Relaxed structures from a DFT study of O at the Σ5 (310)[001] symmetric tilt grain boundary in fcc Ir

They can include metastable forms and reference structures, such as a clean host or a free molecule. Learned potentials proposed many of the starting structures, and made any amorphous part.

A periodic cell (Ir175O), relaxed in r2SCAN with the first 24 atoms held:
176
Lattice="7.69 6.0794 0 -7.69 6.0794 0 0 0 27.5599" pbc="T T T"
Ir -0.961 2.527 0.591
Ir 2.884 2.526 0.591
Ir -0.961 8.606 0.591
Ir 2.884 8.606 0.591
Ir -6.729 6.672 1.089
Ir -2.884 6.672 1.089
Ir 0.961 6.672 1.089
Ir 4.806 6.672 1.089
Ir -4.806 4.866 1.811
Ir -0.961 4.866 1.811
Ir 2.884 4.866 1.811
Ir -0.961 10.945 1.811
Ir -0.961 1.826 25.749
Ir -4.806 7.905 25.749
Ir -0.961 7.905 25.749
Ir 2.884 7.905 25.749
Ir -2.884 3.633 26.471
Ir 0.961 3.632 26.471
Ir -2.884 9.712 26.471
Ir 0.961 9.712 26.471
Ir -4.806 5.566 26.968
Ir -0.961 5.566 26.968
Ir 2.884 5.566 26.968
Ir 6.729 5.566 26.968
Ir -2.883 3.016 2.316
Ir 0.962 3.016 2.318
Ir -2.884 9.095 2.321
Ir 0.962 9.095 2.32
Ir -0.963 1.221 2.916
Ir -4.807 7.301 2.915
Ir -0.962 7.302 2.915
Ir 2.884 7.3 2.919
Ir -6.733 5.447 3.542
Ir -2.887 5.449 3.542
Ir 0.958 5.448 3.542
Ir 4.803 5.447 3.544
Ir -0.966 3.636 4.189
Ir 2.878 3.636 4.189
Ir -0.965 9.715 4.194
Ir 2.881 9.715 4.191
Ir 0.958 1.822 4.759
Ir -2.888 7.902 4.764
Ir 0.958 7.902 4.762
Ir 4.804 7.902 4.76
Ir -4.81 6.071 5.361
Ir -0.964 6.071 5.362
Ir 2.882 6.068 5.364
Ir 6.723 6.068 5.363
Ir 4.798 4.25 5.997
Ir -2.886 4.256 5.982
Ir 0.952 4.255 5.981
Ir 0.96 10.333 5.982
Ir -0.969 2.415 6.607
Ir 2.875 2.416 6.61
Ir -0.966 8.493 6.611
Ir 2.883 8.491 6.61
Ir -6.735 6.698 7.174
Ir -2.89 6.695 7.183
Ir 0.956 6.695 7.182
Ir 4.802 6.696 7.184
Ir -4.808 4.853 7.807
Ir -0.967 4.856 7.814
Ir 2.863 4.858 7.815
Ir -0.955 10.936 7.818
Ir -2.887 3.041 8.43
Ir 0.953 3.04 8.425
Ir -2.893 9.12 8.426
Ir 0.954 9.111 8.424
Ir -0.964 1.212 9.026
Ir -4.815 7.289 9.032
Ir -0.974 7.28 9.047
Ir 2.873 7.283 9.027
Ir -6.731 5.473 9.595
Ir -2.887 5.48 9.628
Ir 0.945 5.476 9.614
Ir 4.796 5.487 9.605
Ir -0.968 9.726 10.239
Ir 2.883 9.737 10.249
Ir 2.877 3.648 10.261
Ir -0.969 3.674 10.266
Ir 0.948 1.815 10.859
Ir -2.894 7.879 10.868
Ir 0.949 7.888 10.873
Ir 4.795 7.895 10.875
Ir -4.835 6.059 11.422
Ir -1.012 6.098 11.52
Ir 2.869 6.091 11.47
Ir 6.71 6.089 11.451
Ir 0.982 4.227 11.987
Ir 4.806 4.228 11.953
Ir -2.899 4.257 11.978
Ir 0.936 10.313 11.971
Ir 2.906 2.34 12.745
Ir -0.964 2.433 12.697
Ir -0.974 8.546 12.71
Ir 2.874 8.502 12.7
Ir -6.765 6.589 13.169
Ir 0.939 6.591 13.183
Ir 4.799 6.572 13.191
O -3.879 6.922 13.91
Ir 0.966 3.538 14.378
Ir -2.882 3.569 14.355
Ir 0.964 9.626 14.373
Ir -2.872 9.716 14.361
Ir -4.902 5.432 14.808
Ir -0.913 5.461 14.867
Ir 2.875 5.507 14.868
Ir 6.742 5.509 14.877
Ir -2.785 7.369 15.483
Ir 0.947 1.217 15.589
Ir 0.973 7.298 15.588
Ir 4.803 7.296 15.592
Ir -0.971 3.064 16.08
Ir 2.893 3.089 16.095
Ir 2.896 9.146 16.089
Ir -0.952 9.152 16.093
Ir -2.879 4.885 16.657
Ir 0.959 4.863 16.692
Ir 4.806 4.871 16.705
Ir 0.976 10.938 16.684
Ir -4.798 6.724 17.298
Ir -0.963 6.712 17.288
Ir 2.887 6.706 17.327
Ir 6.726 6.712 17.326
Ir -2.878 8.512 17.929
Ir 0.968 2.449 17.955
Ir -2.881 2.454 17.958
Ir 0.968 8.525 17.964
Ir -4.795 4.265 18.521
Ir -0.965 4.268 18.526
Ir 2.881 4.258 18.532
Ir -0.953 10.337 18.529
Ir -6.723 6.092 19.126
Ir -2.882 6.093 19.118
Ir 0.972 6.088 19.145
Ir 4.81 6.093 19.142
Ir -4.8 7.906 19.745
Ir -0.956 7.902 19.747
Ir -0.958 1.829 19.752
Ir 2.889 7.908 19.753
Ir -2.88 3.668 20.378
Ir 0.956 3.667 20.376
Ir -2.879 9.737 20.366
Ir 0.968 9.745 20.378
Ir -4.802 5.462 20.947
Ir -0.96 5.463 20.95
Ir 6.739 5.462 20.944
Ir 2.888 5.459 20.951
Ir 0.964 1.223 21.576
Ir -2.881 7.3 21.573
Ir 0.963 7.303 21.577
Ir 4.81 7.303 21.58
Ir -0.96 3.039 22.2
Ir 2.888 3.035 22.19
Ir -0.957 9.118 22.193
Ir 2.89 9.118 22.198
Ir -2.882 4.869 22.8
Ir 0.963 4.867 22.801
Ir 4.807 4.868 22.797
Ir 0.967 10.946 22.801
Ir -4.805 6.681 23.367
Ir -0.96 6.68 23.367
Ir 2.884 6.68 23.369
Ir 6.731 6.679 23.368
Ir -2.882 2.411 24.02
Ir 0.963 2.411 24.016
Ir -2.882 8.491 24.016
Ir 0.962 8.491 24.018
Ir -4.803 4.264 24.644
Ir -0.959 4.263 24.644
Ir 2.885 4.262 24.642
Ir -0.957 10.341 24.641
Ir -6.726 6.058 25.242
Ir -2.882 6.058 25.242
Ir 0.963 6.058 25.242
Ir 4.808 6.056 25.241

A slab (Ir175O), relaxed in r2SCAN with the first 24 atoms held:
176
Lattice="7.69 6.0794 0 -7.69 6.0794 0 0 0 39.18" pbc="T T F"
Ir -0.961 1.838 17.777
Ir -4.806 7.916 17.777
Ir -0.96 7.917 17.777
Ir 2.884 7.917 17.777
Ir -2.883 3.642 18.5
Ir 0.962 3.641 18.5
Ir -2.883 9.721 18.5
Ir 0.962 9.721 18.5
Ir -4.806 5.579 18.999
Ir -0.961 5.579 18.999
Ir 2.884 5.579 18.999
Ir 6.73 5.579 18.999
Ir -0.961 2.539 20.18
Ir 2.884 2.539 20.18
Ir -0.96 8.618 20.18
Ir 2.884 8.618 20.18
Ir -6.728 6.681 20.678
Ir -2.883 6.681 20.678
Ir 0.962 6.681 20.678
Ir 4.807 6.681 20.678
Ir -4.806 4.878 21.401
Ir -0.961 4.878 21.401
Ir 2.884 4.877 21.401
Ir -0.96 10.957 21.401
Ir -2.888 3.672 6.491
Ir 0.957 3.672 6.491
Ir -2.888 9.751 6.491
Ir 0.957 9.751 6.491
Ir -4.81 5.445 7.03
Ir -0.965 5.445 7.03
Ir 2.88 5.445 7.03
Ir 6.725 5.445 7.03
Ir 0.959 1.213 7.56
Ir -2.886 7.293 7.56
Ir 0.959 7.293 7.56
Ir 4.804 7.293 7.56
Ir -0.965 3.026 8.089
Ir 2.88 3.026 8.089
Ir -0.965 9.105 8.089
Ir 2.88 9.105 8.089
Ir -2.885 4.899 8.76
Ir 0.96 4.899 8.76
Ir 4.805 4.899 8.76
Ir 0.96 10.979 8.76
Ir -4.807 6.736 9.356
Ir -0.962 6.736 9.356
Ir 2.883 6.736 9.356
Ir 6.728 6.736 9.356
Ir -2.885 2.439 9.961
Ir 0.96 2.439 9.961
Ir -2.885 8.519 9.961
Ir 0.96 8.519 9.961
Ir -4.807 4.262 10.563
Ir -0.962 4.262 10.563
Ir 2.883 4.262 10.564
Ir -0.962 10.341 10.564
Ir -6.73 6.092 11.167
Ir -2.885 6.092 11.167
Ir 0.96 6.092 11.167
Ir 4.805 6.092 11.167
Ir -0.963 1.833 11.796
Ir -4.808 7.912 11.796
Ir -0.963 7.912 11.796
Ir 2.882 7.912 11.796
Ir -2.885 3.655 12.394
Ir 0.96 3.655 12.394
Ir -2.885 9.735 12.394
Ir 0.96 9.735 12.394
Ir -4.806 5.466 12.984
Ir -0.961 5.466 12.984
Ir 2.884 5.466 12.984
Ir 6.728 5.466 12.984
Ir 0.96 1.23 13.616
Ir -2.884 7.309 13.616
Ir 0.96 7.309 13.616
Ir 4.805 7.309 13.616
Ir -0.962 3.044 14.23
Ir 2.883 3.044 14.231
Ir -0.962 9.123 14.23
Ir 2.883 9.123 14.23
Ir -2.885 4.872 14.827
Ir 0.96 4.872 14.827
Ir 4.805 4.872 14.827
Ir 0.96 10.951 14.827
Ir -4.806 6.685 15.398
Ir -0.961 6.686 15.398
Ir 2.884 6.685 15.398
Ir 6.729 6.685 15.398
Ir -2.884 2.422 16.052
Ir 0.961 2.422 16.051
Ir -2.884 8.502 16.052
Ir 0.961 8.502 16.051
Ir -4.805 4.273 16.672
Ir -0.96 4.273 16.672
Ir 2.885 4.273 16.672
Ir -0.961 10.353 16.672
Ir -6.728 6.066 17.274
Ir -2.883 6.066 17.275
Ir 0.961 6.066 17.274
Ir 4.807 6.067 17.276
Ir -2.883 3.024 21.906
Ir 0.962 3.026 21.906
Ir -2.883 9.107 21.907
Ir 0.961 9.107 21.904
Ir -0.961 1.232 22.506
Ir -4.805 7.313 22.504
Ir -0.962 7.314 22.504
Ir 2.885 7.312 22.505
Ir -6.729 5.462 23.126
Ir -2.884 5.463 23.125
Ir 0.962 5.463 23.125
Ir 4.804 5.456 23.136
Ir -0.96 3.646 23.779
Ir 2.881 3.645 23.783
Ir -0.961 9.726 23.782
Ir 2.882 9.725 23.779
Ir 0.958 7.913 24.35
Ir 0.961 1.829 24.35
Ir -2.886 7.913 24.351
Ir 4.806 7.91 24.351
Ir -4.805 6.085 24.945
Ir -0.962 6.085 24.946
Ir 2.881 6.081 24.948
Ir 6.724 6.079 24.956
Ir -2.884 4.27 25.555
Ir 0.959 4.269 25.558
Ir 4.805 4.261 25.587
Ir 0.96 10.348 25.56
Ir -0.959 2.424 26.188
Ir 2.883 2.425 26.197
Ir -0.963 8.504 26.2
Ir 2.878 8.509 26.194
Ir -6.721 6.698 26.784
Ir -2.885 6.698 26.782
Ir 0.959 6.698 26.778
Ir 4.8 6.694 26.772
Ir -4.805 4.875 27.379
Ir -0.963 4.875 27.377
Ir 2.87 4.872 27.401
Ir -0.951 10.953 27.407
Ir -2.882 3.055 27.997
Ir 0.961 3.051 28.004
Ir -2.884 9.132 28.019
Ir 0.955 9.126 28.016
Ir -0.959 1.226 28.599
Ir -4.795 7.301 28.627
Ir -0.973 7.306 28.627
Ir 2.896 7.292 28.593
Ir -6.727 5.478 29.212
Ir -2.88 5.498 29.24
Ir 0.952 5.486 29.206
Ir 4.812 5.469 29.238
Ir -0.968 3.699 29.806
Ir 2.887 3.693 29.832
Ir -0.958 9.763 29.829
Ir 2.888 9.767 29.797
Ir 0.947 1.859 30.393
Ir 0.962 7.932 30.408
Ir 4.808 7.927 30.394
Ir -2.896 7.906 30.471
Ir -4.787 6.065 31.088
Ir -1.004 6.103 31.075
Ir 2.898 6.052 31.095
Ir 6.711 6.062 31.057
Ir -2.888 4.221 31.549
Ir 0.925 4.264 31.616
Ir 1.004 10.332 31.604
Ir 4.703 4.277 31.702
Ir -0.96 2.408 32.131
Ir 2.8 2.389 32.114
Ir 2.882 8.491 32.124
Ir -0.855 8.436 32.28
Ir 0.942 6.687 32.645
Ir -6.728 6.696 32.66
Ir 4.811 6.787 32.703
O -2.026 9.507 33.225

A slab (Ir176O), relaxed in r2SCAN with the first 24 atoms held:
177
Lattice="7.69 6.0794 0 -7.69 6.0794 0 0 0 39.18" pbc="T T F"
Ir -0.961 1.838 17.777
Ir -4.806 7.916 17.777
Ir -0.96 7.917 17.777
Ir 2.884 7.917 17.777
Ir -2.883 3.642 18.5
Ir 0.962 3.641 18.5
Ir -2.883 9.721 18.5
Ir 0.962 9.721 18.5
Ir -4.806 5.579 18.999
Ir -0.961 5.579 18.999
Ir 2.884 5.579 18.999
Ir 6.73 5.579 18.999
Ir -0.961 2.539 20.18
Ir 2.884 2.539 20.18
Ir -0.96 8.618 20.18
Ir 2.884 8.618 20.18
Ir -6.728 6.681 20.678
Ir -2.883 6.681 20.678
Ir 0.962 6.681 20.678
Ir 4.807 6.681 20.678
Ir -4.806 4.878 21.401
Ir -0.961 4.878 21.401
Ir 2.884 4.877 21.401
Ir -0.96 10.957 21.401
Ir -2.888 3.672 6.49
Ir 0.957 3.672 6.49
Ir -2.888 9.751 6.49
Ir 0.957 9.751 6.49
Ir -4.81 5.445 7.03
Ir -0.965 5.445 7.03
Ir 2.88 5.445 7.03
Ir 6.725 5.445 7.03
Ir 0.959 1.214 7.559
Ir -2.886 7.293 7.559
Ir 0.959 7.293 7.559
Ir 4.804 7.293 7.559
Ir -0.965 3.026 8.088
Ir 2.88 3.026 8.088
Ir -0.965 9.105 8.088
Ir 2.88 9.105 8.088
Ir -2.885 4.899 8.759
Ir 0.96 4.899 8.759
Ir 4.805 4.899 8.759
Ir 0.96 10.979 8.759
Ir -4.807 6.736 9.355
Ir -0.962 6.736 9.355
Ir 2.883 6.736 9.355
Ir 6.728 6.736 9.355
Ir -2.885 2.439 9.961
Ir 0.96 2.439 9.961
Ir -2.885 8.519 9.961
Ir 0.96 8.519 9.961
Ir -4.807 4.262 10.563
Ir -0.962 4.262 10.563
Ir 2.883 4.262 10.563
Ir -0.962 10.341 10.563
Ir -6.73 6.092 11.166
Ir -2.885 6.092 11.166
Ir 0.96 6.092 11.166
Ir 4.805 6.092 11.166
Ir -0.963 1.833 11.796
Ir -4.808 7.913 11.796
Ir -0.963 7.912 11.796
Ir 2.882 7.912 11.796
Ir -2.885 3.655 12.393
Ir 0.96 3.655 12.393
Ir -2.885 9.735 12.393
Ir 0.96 9.735 12.393
Ir -4.806 5.466 12.983
Ir -0.961 5.466 12.983
Ir 2.884 5.466 12.983
Ir 6.729 5.466 12.983
Ir 0.96 1.23 13.616
Ir -2.885 7.309 13.616
Ir 0.96 7.309 13.616
Ir 4.805 7.309 13.616
Ir -0.962 3.044 14.23
Ir 2.883 3.044 14.23
Ir -0.962 9.123 14.23
Ir 2.883 9.124 14.23
Ir -2.885 4.872 14.827
Ir 0.96 4.872 14.827
Ir 4.805 4.872 14.827
Ir 0.96 10.951 14.827
Ir -4.806 6.686 15.397
Ir -0.961 6.686 15.398
Ir 2.884 6.686 15.398
Ir 6.729 6.686 15.398
Ir -2.884 2.422 16.051
Ir 0.961 2.422 16.051
Ir -2.884 8.502 16.051
Ir 0.961 8.502 16.051
Ir -4.805 4.273 16.672
Ir -0.961 4.273 16.672
Ir 2.884 4.273 16.672
Ir -0.96 10.353 16.672
Ir -6.728 6.066 17.275
Ir -2.884 6.066 17.275
Ir 0.962 6.066 17.275
Ir 4.806 6.066 17.275
Ir -2.884 3.027 21.904
Ir 0.962 3.027 21.903
Ir -2.884 9.107 21.902
Ir 0.961 9.106 21.904
Ir -0.961 1.234 22.507
Ir -4.805 7.312 22.509
Ir -0.961 7.314 22.507
Ir 2.885 7.311 22.504
Ir -6.73 5.462 23.126
Ir -2.883 5.463 23.125
Ir 0.96 5.462 23.129
Ir 4.807 5.461 23.129
Ir -0.962 3.645 23.782
Ir 2.884 3.646 23.782
Ir -0.961 9.724 23.782
Ir 2.884 9.725 23.776
Ir 0.958 1.834 24.353
Ir -2.883 7.913 24.353
Ir 0.96 7.911 24.352
Ir 4.805 7.911 24.352
Ir -4.807 6.086 24.94
Ir -0.963 6.083 24.95
Ir 2.884 6.084 24.947
Ir 6.73 6.083 24.95
Ir -2.891 4.269 25.563
Ir 0.959 4.268 25.564
Ir 4.807 4.268 25.564
Ir 0.967 10.348 25.563
Ir -0.965 2.428 26.2
Ir 2.883 2.426 26.195
Ir -0.958 8.506 26.199
Ir 2.884 8.504 26.192
Ir -6.732 6.699 26.788
Ir -2.883 6.699 26.787
Ir 0.959 6.691 26.783
Ir 4.806 6.692 26.783
Ir -4.807 4.879 27.363
Ir -0.972 4.874 27.387
Ir 2.882 4.871 27.378
Ir -0.954 10.952 27.387
Ir -2.891 3.054 28.014
Ir 0.951 3.05 28.012
Ir -2.877 9.128 28.011
Ir 0.966 9.134 28.014
Ir -0.965 1.214 28.63
Ir -4.808 7.306 28.619
Ir -0.959 7.292 28.629
Ir 2.882 7.305 28.602
Ir -6.715 5.479 29.208
Ir -2.899 5.479 29.209
Ir 0.957 5.475 29.216
Ir 4.808 5.474 29.213
Ir -0.968 3.705 29.831
Ir 2.883 3.678 29.813
Ir -0.957 9.785 29.831
Ir 2.883 9.764 29.853
Ir 0.952 1.851 30.426
Ir -2.877 7.932 30.427
Ir 0.953 7.941 30.406
Ir 4.81 7.942 30.406
Ir 2.882 6.043 30.983
Ir -4.809 6.075 31.083
Ir -0.92 6.066 31.163
Ir 6.68 6.065 31.166
Ir 0.962 4.239 31.611
Ir 4.8 4.238 31.61
Ir -2.879 4.268 31.619
Ir 0.952 10.348 31.619
Ir -0.98 2.401 32.151
Ir 2.881 2.404 32.152
Ir -0.948 8.479 32.151
Ir 2.88 8.535 32.179
Ir -6.728 6.704 32.691
Ir -2.89 6.705 32.692
Ir 1.073 6.713 32.716
Ir 4.689 6.715 32.718
O 2.881 7.21 33.703

A slab (Ir175O), relaxed in r2SCAN with the first 24 atoms held:
176
Lattice="7.69 6.0794 0 -7.69 6.0794 0 0 0 39.18" pbc="T T F"
Ir -0.961 1.838 17.777
Ir -4.806 7.916 17.777
Ir -0.96 7.917 17.777
Ir 2.884 7.917 17.777
Ir -2.883 3.642 18.5
Ir 0.962 3.641 18.5
Ir -2.883 9.721 18.5
Ir 0.962 9.721 18.5
Ir -4.806 5.579 18.999
Ir -0.961 5.579 18.999
Ir 2.884 5.579 18.999
Ir 6.73 5.579 18.999
Ir -0.961 2.539 20.18
Ir 2.884 2.539 20.18
Ir -0.96 8.618 20.18
Ir 2.884 8.618 20.18
Ir -6.728 6.681 20.678
Ir -2.883 6.681 20.678
Ir 0.962 6.681 20.678
Ir 4.807 6.681 20.678
Ir -4.806 4.878 21.401
Ir -0.961 4.878 21.401
Ir 2.884 4.877 21.401
Ir -0.96 10.957 21.401
Ir -2.887 3.67 6.491
Ir 0.958 3.67 6.492
Ir -2.887 9.749 6.492
Ir 0.958 9.749 6.492
Ir -4.809 5.443 7.031
Ir -0.964 5.443 7.031
Ir 2.881 5.443 7.031
Ir 6.726 5.443 7.031
Ir 0.959 1.212 7.56
Ir -2.886 7.291 7.561
Ir 0.959 7.291 7.56
Ir 4.804 7.291 7.56
Ir -0.964 3.024 8.09
Ir 2.881 3.024 8.09
Ir -0.964 9.104 8.09
Ir 2.881 9.104 8.09
Ir -2.885 4.898 8.761
Ir 0.96 4.898 8.761
Ir 4.805 4.898 8.761
Ir 0.96 10.977 8.761
Ir -4.807 6.734 9.357
Ir -0.962 6.734 9.357
Ir 2.883 6.734 9.357
Ir 6.728 6.734 9.357
Ir -2.884 2.438 9.962
Ir 0.961 2.438 9.962
Ir -2.884 8.517 9.962
Ir 0.961 8.517 9.962
Ir -4.807 4.26 10.564
Ir -0.962 4.26 10.564
Ir 2.883 4.261 10.564
Ir -0.962 10.34 10.564
Ir -6.73 6.091 11.168
Ir -2.885 6.091 11.168
Ir 0.96 6.091 11.168
Ir 4.805 6.091 11.168
Ir -0.963 1.832 11.797
Ir -4.808 7.911 11.797
Ir -0.962 7.911 11.797
Ir 2.882 7.911 11.797
Ir -2.885 3.654 12.394
Ir 0.96 3.654 12.395
Ir -2.885 9.733 12.395
Ir 0.96 9.733 12.394
Ir -4.806 5.465 12.984
Ir -0.961 5.465 12.984
Ir 2.884 5.465 12.984
Ir 6.729 5.465 12.985
Ir 0.961 1.229 13.617
Ir -2.884 7.308 13.616
Ir 0.961 7.308 13.617
Ir 4.806 7.308 13.617
Ir -0.962 3.043 14.231
Ir 2.883 3.043 14.231
Ir -0.962 9.123 14.231
Ir 2.883 9.123 14.231
Ir -2.885 4.871 14.827
Ir 0.96 4.871 14.827
Ir 4.805 4.871 14.827
Ir 0.96 10.951 14.827
Ir -4.806 6.685 15.398
Ir -0.961 6.685 15.398
Ir 2.884 6.685 15.398
Ir 6.729 6.685 15.398
Ir -2.884 2.422 16.052
Ir 0.961 2.422 16.051
Ir -2.884 8.501 16.052
Ir 0.961 8.501 16.051
Ir -4.806 4.273 16.672
Ir -0.96 4.273 16.672
Ir 2.885 4.273 16.673
Ir -0.96 10.352 16.672
Ir -6.728 6.066 17.275
Ir -2.883 6.066 17.275
Ir 0.961 6.066 17.275
Ir 4.807 6.067 17.276
Ir -2.883 3.024 21.906
Ir 0.962 3.027 21.904
Ir -2.883 9.107 21.906
Ir 0.961 9.106 21.904
Ir -0.962 1.233 22.504
Ir -4.805 7.313 22.505
Ir -0.961 7.313 22.505
Ir 2.886 7.312 22.504
Ir -6.73 5.461 23.126
Ir -2.884 5.462 23.125
Ir 0.962 5.46 23.126
Ir 4.806 5.457 23.134
Ir -0.96 3.646 23.779
Ir 2.882 3.645 23.782
Ir -0.96 9.724 23.782
Ir 2.882 9.725 23.78
Ir -2.885 7.912 24.348
Ir 4.805 7.909 24.349
Ir 0.961 1.831 24.352
Ir 0.96 7.911 24.351
Ir -4.808 6.083 24.945
Ir -0.96 6.084 24.945
Ir 2.889 6.08 24.95
Ir 6.722 6.08 24.951
Ir -2.885 4.27 25.556
Ir 0.962 4.269 25.559
Ir 4.806 4.261 25.583
Ir 0.959 10.348 25.56
Ir -0.956 2.428 26.194
Ir 2.882 2.421 26.197
Ir -0.961 8.502 26.196
Ir 2.878 8.508 26.194
Ir -6.734 6.696 26.779
Ir -2.884 6.694 26.779
Ir 0.964 6.696 26.78
Ir 4.804 6.702 26.767
Ir -4.813 4.871 27.376
Ir -0.958 4.871 27.378
Ir 2.876 4.871 27.409
Ir -0.955 10.951 27.408
Ir 0.967 3.043 28.017
Ir -2.885 3.054 28.002
Ir -2.884 9.133 28
Ir 0.953 9.123 28.017
Ir -0.968 1.218 28.602
Ir -4.801 7.294 28.619
Ir -0.967 7.295 28.618
Ir 2.89 7.297 28.601
Ir -6.724 5.489 29.209
Ir -2.885 5.475 29.224
Ir 0.956 5.489 29.209
Ir 4.804 5.477 29.238
Ir -0.957 3.692 29.813
Ir 2.873 3.689 29.82
Ir -0.952 9.769 29.819
Ir 2.878 9.771 29.813
Ir 0.983 1.873 30.438
Ir -2.886 7.888 30.376
Ir 4.805 7.926 30.395
Ir 0.937 7.953 30.437
Ir -4.777 6.061 31.079
Ir -0.996 6.061 31.078
Ir 2.878 6.067 31.086
Ir 6.729 6.066 31.085
Ir -2.885 4.213 31.55
Ir 0.943 4.258 31.617
Ir 0.975 10.337 31.617
Ir 4.803 4.277 31.656
Ir -0.956 2.407 32.137
Ir 2.871 8.486 32.137
Ir 2.986 2.367 32.191
Ir -1.069 8.444 32.197
Ir -6.679 6.713 32.666
Ir 0.904 6.715 32.666
Ir 4.803 6.77 32.692
O -2.881 8.905 33.097

A slab (Ir176O), relaxed in r2SCAN with the first 24 atoms held:
177
Lattice="7.69 6.0794 0 -7.69 6.0794 0 0 0 39.18" pbc="T T F"
Ir -0.961 1.838 17.777
Ir -4.806 7.916 17.777
Ir -0.96 7.917 17.777
Ir 2.884 7.917 17.777
Ir -2.883 3.642 18.5
Ir 0.962 3.641 18.5
Ir -2.883 9.721 18.5
Ir 0.962 9.721 18.5
Ir -4.806 5.579 18.999
Ir -0.961 5.579 18.999
Ir 2.884 5.579 18.999
Ir 6.73 5.579 18.999
Ir -0.961 2.539 20.18
Ir 2.884 2.539 20.18
Ir -0.96 8.618 20.18
Ir 2.884 8.618 20.18
Ir -6.728 6.681 20.678
Ir -2.883 6.681 20.678
Ir 0.962 6.681 20.678
Ir 4.807 6.681 20.678
Ir -4.806 4.878 21.401
Ir -0.961 4.878 21.401
Ir 2.884 4.877 21.401
Ir -0.96 10.957 21.401
Ir -2.888 3.671 6.49
Ir 0.957 3.671 6.49
Ir -2.888 9.751 6.49
Ir 0.957 9.751 6.49
Ir -4.81 5.445 7.03
Ir -0.965 5.445 7.03
Ir 2.88 5.444 7.03
Ir 6.725 5.445 7.03
Ir 0.959 1.213 7.559
Ir -2.886 7.292 7.559
Ir 0.959 7.292 7.559
Ir 4.804 7.292 7.559
Ir -0.965 3.026 8.089
Ir 2.88 3.026 8.088
Ir -0.965 9.105 8.089
Ir 2.88 9.105 8.088
Ir -2.885 4.899 8.76
Ir 0.96 4.899 8.76
Ir 4.805 4.899 8.76
Ir 0.96 10.978 8.76
Ir -4.807 6.736 9.355
Ir -0.962 6.736 9.355
Ir 2.883 6.736 9.355
Ir 6.728 6.736 9.355
Ir -2.885 2.439 9.961
Ir 0.96 2.439 9.961
Ir -2.885 8.518 9.961
Ir 0.96 8.518 9.961
Ir -4.807 4.262 10.563
Ir -0.962 4.262 10.563
Ir 2.883 4.262 10.563
Ir -0.962 10.341 10.563
Ir -6.73 6.092 11.167
Ir -2.885 6.092 11.167
Ir 0.96 6.092 11.167
Ir 4.805 6.092 11.167
Ir -0.963 1.833 11.796
Ir -4.808 7.912 11.796
Ir -0.963 7.912 11.796
Ir 2.882 7.912 11.796
Ir -2.885 3.655 12.393
Ir 0.96 3.655 12.393
Ir -2.885 9.734 12.394
Ir 0.96 9.734 12.393
Ir -4.806 5.466 12.983
Ir -0.961 5.466 12.984
Ir 2.884 5.466 12.984
Ir 6.729 5.466 12.983
Ir 0.96 1.229 13.616
Ir -2.885 7.309 13.616
Ir 0.96 7.309 13.616
Ir 4.805 7.309 13.616
Ir -0.962 3.044 14.23
Ir 2.883 3.044 14.23
Ir -0.962 9.123 14.23
Ir 2.883 9.123 14.23
Ir -2.885 4.872 14.827
Ir 0.96 4.872 14.827
Ir 4.805 4.872 14.827
Ir 0.96 10.951 14.826
Ir -4.806 6.685 15.397
Ir -0.961 6.686 15.398
Ir 2.884 6.685 15.398
Ir 6.729 6.685 15.398
Ir -2.884 2.422 16.051
Ir 0.961 2.422 16.051
Ir -2.884 8.502 16.051
Ir 0.961 8.501 16.051
Ir -4.805 4.273 16.672
Ir -0.96 4.273 16.672
Ir 2.884 4.273 16.672
Ir -0.96 10.352 16.672
Ir -6.728 6.066 17.274
Ir -2.883 6.066 17.275
Ir 0.961 6.066 17.275
Ir 4.806 6.066 17.275
Ir -2.883 3.027 21.903
Ir 0.96 3.028 21.906
Ir -2.882 9.104 21.905
Ir 0.961 9.108 21.901
Ir -0.958 1.233 22.506
Ir -4.805 7.313 22.507
Ir -0.961 7.31 22.51
Ir 2.883 7.312 22.502
Ir -6.73 5.464 23.125
Ir -2.884 5.463 23.129
Ir 0.961 5.459 23.128
Ir 4.808 5.461 23.128
Ir -0.964 3.646 23.78
Ir 2.885 3.644 23.784
Ir -0.958 9.724 23.783
Ir 2.883 9.729 23.768
Ir 0.961 7.911 24.347
Ir 4.802 7.913 24.349
Ir 0.959 1.834 24.355
Ir -2.883 7.911 24.354
Ir -4.807 6.085 24.946
Ir 2.884 6.082 24.944
Ir -0.967 6.081 24.96
Ir 6.73 6.084 24.951
Ir -2.893 4.266 25.561
Ir 0.954 4.269 25.563
Ir 4.81 4.266 25.562
Ir 0.967 10.351 25.563
Ir -0.962 2.425 26.201
Ir 2.884 2.426 26.199
Ir -0.958 8.506 26.196
Ir 2.88 8.516 26.168
Ir -6.732 6.695 26.791
Ir -2.896 6.701 26.801
Ir 0.966 6.699 26.779
Ir 4.808 6.697 26.776
Ir -4.81 4.874 27.395
Ir -0.966 4.871 27.381
Ir 2.885 4.867 27.375
Ir -0.958 10.947 27.39
Ir 0.952 3.042 28.012
Ir -2.888 3.062 28.001
Ir -2.876 9.128 28.017
Ir 0.974 9.134 28.005
Ir -0.965 1.234 28.63
Ir -4.803 7.289 28.619
Ir -0.959 7.3 28.623
Ir 2.894 7.324 28.581
Ir -6.742 5.491 29.234
Ir -2.866 5.463 29.22
Ir 0.953 5.479 29.181
Ir 4.811 5.474 29.217
Ir 2.887 3.662 29.795
Ir 2.874 9.781 29.843
Ir -0.945 3.67 29.857
Ir -0.966 9.778 29.857
Ir -2.875 7.915 30.427
Ir 4.81 7.928 30.396
Ir 0.946 7.962 30.419
Ir 0.95 1.857 30.453
Ir 2.842 6.098 30.881
Ir -0.939 6.027 31.139
Ir -4.82 6.055 31.142
Ir 6.69 6.073 31.053
Ir -2.914 4.223 31.623
Ir 1.014 4.275 31.566
Ir 0.942 10.351 31.629
Ir 4.777 4.227 31.659
Ir 2.862 2.397 32.148
Ir -0.957 8.459 32.158
Ir 2.933 8.452 32.174
Ir -2.887 6.691 32.693
Ir 1.077 6.687 32.701
Ir -6.801 6.775 32.717
Ir 5.463 7.612 32.831
Ir 3.67 5.997 33.181
O -0.605 1.281 33.749
